Relaxed structures: Ni(001) on MgGa2O4(001) (spinel structure)

The metal film is strained to fit the substrate, and the learned potential PET-MAD placed it. DFT then relaxed the substrate's upper half and the film's two nearest planes, with the rest of the film rigid.

The substrate's slab alone (32 Ga, 16 Mg and 64 O atoms), relaxed in r2SCAN+rVV10:
112
Lattice="0 11.7663 0 -11.7663 0 0 0 0 25.0455" pbc="T T F"
O -11.763 2.979 5.5
O -5.889 3.209 5.522
O -11.762 5.614 5.52
O -5.889 5.844 5.5
O -5.88 8.862 5.5
O -0.006 9.092 5.522
O -5.879 11.498 5.52
O -0.006 11.727 5.5
O -8.944 3.097 5.731
O -2.819 3.093 5.712
O -8.707 5.731 5.735
O -3.066 5.73 5.709
O -8.702 8.976 5.712
O -3.061 8.98 5.731
O -8.949 11.613 5.709
O -2.824 11.614 5.735
Mg -10.326 1.476 5.753
Mg -1.439 1.466 5.757
Ga -10.344 4.412 5.784
Ga -7.309 4.41 5.784
Ga -4.476 4.422 5.764
Ga -1.409 4.402 5.764
Mg -7.322 7.349 5.757
Mg -4.443 7.359 5.753
Ga -10.36 10.305 5.764
Ga -7.293 10.286 5.764
Ga -4.461 10.296 5.784
Ga -1.426 10.294 5.784
Mg -5.885 1.47 6.497
Mg -0.002 7.354 6.497
O -10.145 4.428 7.715
O -7.505 4.395 7.716
O -4.273 4.397 7.688
O -1.611 4.428 7.688
O -10.156 10.281 7.688
O -7.494 10.312 7.688
O -4.262 10.312 7.715
O -1.622 10.278 7.716
O -10.082 1.464 7.779
O -7.441 1.465 7.798
O -4.327 1.477 7.799
O -1.686 1.478 7.781
Ga -8.793 2.945 7.816
Ga -2.978 2.952 7.774
Ga -8.858 5.879 7.814
Ga -2.906 5.873 7.773
O -4.199 7.348 7.779
O -1.558 7.348 7.798
O -10.211 7.36 7.799
O -7.569 7.361 7.781
Ga -8.861 8.835 7.774
Ga -2.91 8.829 7.816
Ga -8.789 11.757 7.773
Ga -2.975 11.763 7.814
Mg -5.883 4.412 8.787
Mg 0 4.412 8.787
Mg -5.883 10.296 8.787
Mg 0 10.296 8.787
O -8.819 0.087 9.774
O -2.948 0.216 9.793
Ga -10.3 1.438 9.757
Ga -7.344 1.435 9.798
Ga -4.423 1.507 9.798
Ga -1.467 1.504 9.755
O -8.819 2.727 9.794
O -2.948 2.856 9.774
O -2.935 5.97 9.774
O -8.831 6.099 9.793
Ga -4.417 7.321 9.757
Ga -1.461 7.318 9.798
Ga -10.306 7.39 9.798
Ga -7.35 7.388 9.755
O -2.936 8.61 9.794
O -8.831 8.739 9.774
O -5.9 0.14 9.886
O -11.751 0.151 9.858
O -5.868 2.801 9.886
O -0.016 2.79 9.859
O -5.868 6.034 9.858
O -0.016 6.023 9.886
O -11.751 8.685 9.886
O -5.9 8.673 9.859
Mg -2.942 4.413 11.073
Mg -8.825 10.296 11.073
O -1.318 1.354 11.842
O -10.449 1.589 11.843
Mg -8.83 2.972 11.819
Ga -5.892 3.004 11.81
Ga -0.002 2.989 11.79
Ga -11.757 5.821 11.811
Ga -5.882 5.837 11.79
Mg -8.82 5.853 11.819
O -7.201 7.237 11.842
O -4.566 7.472 11.843
Ga -5.885 8.872 11.79
Mg -2.947 8.855 11.819
Ga -0.009 8.887 11.81
Ga -11.765 11.72 11.79
Ga -5.874 11.705 11.811
Mg -2.937 11.736 11.819
O -4.565 1.347 11.864
O -7.202 1.595 11.863
O -10.448 7.231 11.864
O -1.319 7.479 11.863
O -10.335 4.408 12.072
O -7.316 4.418 12.072
O -4.68 4.418 12.05
O -1.205 4.409 12.05
O -10.563 10.301 12.05
O -7.088 10.292 12.05
O -4.452 10.291 12.072
O -1.433 10.301 12.072

The strained film alone (100 Ni atoms), relaxed in r2SCAN+rVV10:
100
Lattice="0 11.7663 0 -11.7663 0 0 0 0 25.0455" pbc="T T F"
Ni -3.109 0.098 14.225
Ni -11.581 0.569 14.225
Ni -8.287 1.04 14.225
Ni -4.992 1.51 14.225
Ni -1.697 1.981 14.225
Ni -10.169 2.452 14.225
Ni -6.875 2.922 14.225
Ni -3.58 3.393 14.225
Ni -0.285 3.864 14.225
Ni -8.757 4.334 14.225
Ni -5.463 4.805 14.225
Ni -2.168 5.276 14.225
Ni -10.64 5.746 14.225
Ni -7.345 6.217 14.225
Ni -4.051 6.687 14.225
Ni -0.756 7.158 14.225
Ni -9.228 7.629 14.225
Ni -5.933 8.099 14.225
Ni -2.639 8.57 14.225
Ni -11.111 9.041 14.225
Ni -7.816 9.511 14.225
Ni -4.521 9.982 14.225
Ni -1.227 10.453 14.225
Ni -9.699 10.923 14.225
Ni -6.404 11.394 14.225
Ni -1.462 0.334 15.986
Ni -9.934 0.804 15.986
Ni -6.639 1.275 15.986
Ni -3.345 1.746 15.986
Ni -0.05 2.216 15.986
Ni -8.522 2.687 15.986
Ni -5.227 3.158 15.986
Ni -1.933 3.628 15.986
Ni -10.404 4.099 15.986
Ni -7.11 4.57 15.986
Ni -3.815 5.04 15.986
Ni -0.521 5.511 15.986
Ni -8.992 5.981 15.986
Ni -5.698 6.452 15.986
Ni -2.403 6.923 15.986
Ni -10.875 7.394 15.986
Ni -7.58 7.864 15.986
Ni -4.286 8.335 15.986
Ni -0.991 8.805 15.986
Ni -9.463 9.276 15.986
Ni -6.169 9.747 15.986
Ni -2.874 10.217 15.986
Ni -11.346 10.688 15.986
Ni -8.051 11.159 15.986
Ni -4.757 11.629 15.986
Ni -3.11 0.098 17.824
Ni -11.581 0.569 17.824
Ni -8.287 1.039 17.824
Ni -4.992 1.51 17.824
Ni -1.698 1.981 17.824
Ni -10.169 2.451 17.824
Ni -6.875 2.922 17.824
Ni -3.58 3.393 17.824
Ni -0.286 3.863 17.824
Ni -8.758 4.334 17.824
Ni -5.463 4.804 17.824
Ni -2.168 5.275 17.824
Ni -10.64 5.746 17.824
Ni -7.346 6.217 17.824
Ni -4.051 6.687 17.824
Ni -0.756 7.158 17.824
Ni -9.228 7.628 17.824
Ni -5.934 8.099 17.824
Ni -2.639 8.57 17.824
Ni -11.111 9.04 17.824
Ni -7.816 9.511 17.824
Ni -4.522 9.982 17.824
Ni -1.227 10.452 17.824
Ni -9.699 10.923 17.824
Ni -6.404 11.394 17.824
Ni -1.462 0.333 19.557
Ni -9.934 0.804 19.557
Ni -6.639 1.274 19.557
Ni -3.345 1.745 19.557
Ni -0.05 2.216 19.557
Ni -8.522 2.687 19.557
Ni -5.228 3.157 19.557
Ni -1.933 3.628 19.557
Ni -10.405 4.098 19.557
Ni -7.11 4.569 19.557
Ni -3.816 5.04 19.557
Ni -0.521 5.51 19.557
Ni -8.993 5.981 19.557
Ni -5.698 6.452 19.557
Ni -2.404 6.922 19.557
Ni -10.875 7.393 19.557
Ni -7.581 7.864 19.557
Ni -4.286 8.334 19.557
Ni -0.992 8.805 19.557
Ni -9.463 9.276 19.557
Ni -6.169 9.746 19.557
Ni -2.874 10.217 19.557
Ni -11.346 10.688 19.557
Ni -8.052 11.158 19.557
Ni -4.757 11.629 19.557
